Relaxed surfaces of RaBaO4 (P21/m)

Miller indices refer to the conventional cell with roughly a = 8.6 Å, b = 5.4 Å, c = 4.4 Å, beta = 90.2°. A slab's termination, or an adsorbate's site, needn't be the most stable one. Unless it was free, the lattice is the bulk crystal's, which may come from another functional.

A (201) slab (8 Ba, 32 O and 8 Ra atoms), relaxed in r2SCAN+rVV10 with the first 24 atoms held:
48
Lattice="5.4371 0 0 0 12.2472 0 0 0 26.8026" pbc="T T F"
O 1.359 6.242 11.043
O 4.078 9.138 11.204
Ra 1.359 3.357 11.572
Ba 4.078 6.422 11.616
O 1.359 0.625 11.771
O 1.359 11.397 11.846
O 4.078 2.446 11.949
O 4.078 3.921 11.874
Ba 1.359 8.896 12.103
Ra 4.078 11.961 12.148
O 1.359 6.181 12.516
O 4.078 9.076 12.677
O 1.359 3.171 14.125
O 4.078 6.066 14.286
Ra 1.359 0.286 14.654
Ba 4.078 3.351 14.699
O 1.359 8.326 14.928
O 1.359 9.801 14.853
O 4.078 0.85 14.957
O 4.078 11.622 15.032
Ba 1.359 5.825 15.186
Ra 4.078 8.89 15.231
O 1.359 3.11 15.599
O 4.078 6.005 15.76
O 1.359 9.35 7.917
O 4.078 12.199 8.114
Ra 1.359 6.41 8.512
Ba 4.078 9.491 8.683
O 1.359 3.683 8.773
O 4.078 5.536 8.942
O 4.078 7.007 8.855
O 1.359 2.218 8.951
Ra 4.078 2.807 8.968
Ba 1.359 11.958 9.103
O 1.359 9.229 9.405
O 4.078 12.14 9.592
O 1.359 0.107 17.21
O 4.078 3.018 17.398
Ba 4.078 0.289 17.699
Ra 1.359 9.44 17.835
O 1.359 5.241 17.948
O 1.359 6.711 17.861
O 4.078 10.029 17.851
O 4.078 8.564 18.029
Ba 1.359 2.756 18.12
Ra 4.078 5.837 18.291
O 1.359 0.049 18.689
O 4.078 2.897 18.886

A (20-1) slab (8 Ba, 32 O and 8 Ra atoms), relaxed in r2SCAN+rVV10:
48
Lattice="5.4371 0 0 0 12.3306 0 0 0 26.8143" pbc="T T F"
O 4.078 4.644 7.917
O 1.359 1.484 8.165
Ra 1.359 4.346 8.64
Ba 4.078 7.473 8.574
O 1.359 6.883 8.785
O 1.359 8.353 8.872
O 4.078 10.125 8.929
Ba 1.359 11.016 9.018
O 4.078 11.592 9.038
Ra 4.078 1.803 9.146
O 4.078 4.732 9.408
O 1.359 1.553 9.645
O 4.078 7.691 11.027
O 1.359 4.546 11.267
Ra 1.359 7.455 11.59
Ba 4.078 10.563 11.575
O 1.359 11.473 11.663
O 1.359 10.005 11.77
O 4.078 0.92 11.948
O 4.078 2.39 11.982
Ba 1.359 1.778 12.16
Ra 4.078 4.938 12.152
O 4.078 7.792 12.492
O 1.359 4.598 12.733
O 4.078 10.862 14.081
O 1.359 7.669 14.322
Ba 4.078 1.351 14.654
Ra 1.359 10.522 14.663
O 1.359 0.74 14.832
O 1.359 2.21 14.866
O 4.078 5.455 15.044
O 4.078 3.988 15.151
Ba 1.359 4.897 15.24
Ra 4.078 8.005 15.224
O 4.078 10.914 15.548
O 1.359 7.769 15.787
O 4.078 1.577 17.169
O 1.359 10.728 17.406
Ra 1.359 1.326 17.668
O 1.359 3.868 17.776
Ba 4.078 4.444 17.796
O 1.359 5.335 17.885
O 4.078 7.108 17.943
O 4.078 8.577 18.03
Ba 1.359 7.987 18.24
Ra 4.078 11.114 18.174
O 4.078 1.645 18.649
O 1.359 10.817 18.897

A (101) slab (6 Ba, 24 O and 6 Ra atoms), relaxed in r2SCAN+rVV10 with the first 14 atoms held:
36
Lattice="5.4371 0 0 0 9.6799 0 0 0 27.2098" pbc="T T F"
O 4.078 9.606 11.449
O 1.359 7.824 11.86
O 1.359 6.449 12.401
O 4.078 4.103 12.512
Ra 4.078 7.08 12.508
O 1.359 1.307 13.281
Ba 1.359 4.16 13.442
Ba 4.078 1.66 13.768
O 4.078 4.514 13.928
O 1.359 1.718 14.698
Ra 1.359 8.42 14.702
O 4.078 9.051 14.809
O 4.078 7.677 15.35
O 1.359 5.894 15.76
O 1.359 9.678 8.117
Ra 4.078 8.776 8.515
O 4.078 5.976 8.609
O 1.359 8.331 8.727
O 1.359 3.312 9.38
Ba 1.359 6.055 9.656
Ba 4.078 3.618 10.002
O 4.078 6.409 10.025
Ra 1.359 0.682 10.742
O 4.078 1.231 10.755
O 1.359 3.638 10.833
O 4.078 2.183 16.377
O 1.359 4.589 16.455
Ra 4.078 5.138 16.468
Ba 1.359 2.202 17.208
O 1.359 9.092 17.184
Ba 4.078 9.445 17.554
O 4.078 2.509 17.83
O 4.078 7.17 18.482
O 1.359 9.525 18.6
Ra 1.359 6.724 18.695
O 4.078 5.823 19.093

A (010) slab (4 Ba, 16 O and 4 Ra atoms), relaxed in r2SCAN+rVV10:
24
Lattice="4.3515 0 0 -0.0589 8.6761 0 0 0 24.0757" pbc="T T F"
Ra 3.731 1.125 7.969
O 1.722 2.787 7.994
Ba 2.764 5.446 8.047
O 0.438 7.025 7.962
O 1.549 8.002 8.041
O 0.612 3.76 8.114
O 2.776 0.701 10.634
O 3.88 1.673 10.645
Ba 1.46 3.277 10.678
O 3.643 4.943 10.658
O 2.555 5.932 10.681
Ra 0.622 7.6 10.677
Ra 3.67 1.076 13.398
O 1.738 2.744 13.394
O 0.65 3.733 13.418
Ba 2.833 5.399 13.398
O 0.413 7.003 13.431
O 1.517 7.975 13.441
O 2.744 0.675 16.035
Ba 1.529 3.23 16.028
O 3.681 4.916 15.961
O 3.855 1.651 16.114
O 2.571 5.889 16.082
Ra 0.562 7.551 16.107

A (100) slab (4 Ba, 16 O and 4 Ra atoms), relaxed in r2SCAN+rVV10:
24
Lattice="4.3515 0 0 0 5.4371 0 0 0 31.8567" pbc="T T F"
O 1.63 4.078 8.071
Ra 0.517 1.359 8.428
O 0.568 4.078 9.106
O 2.529 1.359 9.946
Ba 2.837 4.078 10.519
O 3.633 1.359 10.921
O 0.626 4.078 12.231
Ba 1.45 1.359 12.652
O 1.711 4.078 13.223
O 3.826 1.359 14.196
Ra 3.67 4.078 14.845
O 2.743 1.359 15.191
O 1.609 4.078 16.665
Ra 0.682 1.359 17.012
O 0.525 4.078 17.66
O 2.64 1.359 18.634
Ba 2.902 4.078 19.205
O 3.725 1.359 19.626
O 0.719 4.078 20.936
Ba 1.514 1.359 21.338
O 1.823 4.078 21.911
O 3.783 1.359 22.751
Ra 3.835 4.078 23.429
O 2.722 1.359 23.786

A (201) slab (12 Ba, 48 O and 12 Ra atoms), relaxed in r2SCAN+rVV10 with the first 24 atoms held:
72
Lattice="5.4371 0 0 0 12.2472 0 0 0 32.9678" pbc="T T F"
O 1.359 3.171 14.125
O 4.078 6.066 14.286
Ra 1.359 0.286 14.654
Ba 4.078 3.351 14.699
O 1.359 8.326 14.928
O 1.359 9.801 14.853
O 4.078 0.85 14.957
O 4.078 11.622 15.032
Ba 1.359 5.825 15.186
Ra 4.078 8.89 15.231
O 1.359 3.11 15.599
O 4.078 6.005 15.76
O 1.359 0.1 17.208
O 4.078 2.995 17.369
Ra 1.359 9.462 17.737
Ba 4.078 0.28 17.782
O 1.359 6.73 17.936
O 1.359 5.255 18.011
O 4.078 10.026 18.04
O 4.078 8.551 18.114
Ba 1.359 2.754 18.269
Ra 4.078 5.819 18.314
O 1.359 0.038 18.682
O 4.078 2.934 18.843
O 1.359 9.355 7.928
O 4.078 12.18 8.105
Ra 1.359 6.418 8.5
O 1.359 3.677 8.736
Ba 4.078 9.494 8.713
O 1.359 2.212 8.922
Ra 4.078 2.783 8.861
O 4.078 5.536 8.947
O 4.078 7.007 8.865
Ba 1.359 11.955 9.116
O 1.359 9.226 9.415
O 4.078 12.151 9.585
O 1.359 6.267 11.024
O 4.078 9.167 11.24
Ra 1.359 3.367 11.537
Ba 4.078 6.402 11.605
O 4.078 2.452 11.69
O 1.359 0.62 11.817
O 4.078 3.907 11.924
O 1.359 11.395 11.851
Ba 1.359 8.892 12.115
Ra 4.078 12.001 12.155
O 1.359 6.202 12.493
O 4.078 9.108 12.701
O 1.359 9.244 20.267
O 4.078 12.15 20.475
Ra 1.359 6.351 20.813
Ba 4.078 9.46 20.853
O 1.359 2.197 21.044
O 4.078 6.957 21.117
O 4.078 5.485 21.151
O 1.359 3.653 21.277
Ra 4.078 2.737 21.431
Ba 1.359 11.95 21.363
O 1.359 9.185 21.728
O 4.078 12.085 21.944
O 1.359 6.201 23.383
O 4.078 9.126 23.553
Ba 4.078 6.397 23.852
O 1.359 0.569 24.02
O 4.078 3.893 24.046
Ra 1.359 3.321 24.107
O 1.359 11.345 24.103
O 4.078 2.428 24.232
Ba 1.359 8.858 24.255
Ra 4.078 11.934 24.468
O 1.359 6.172 24.862
O 4.078 8.996 25.04
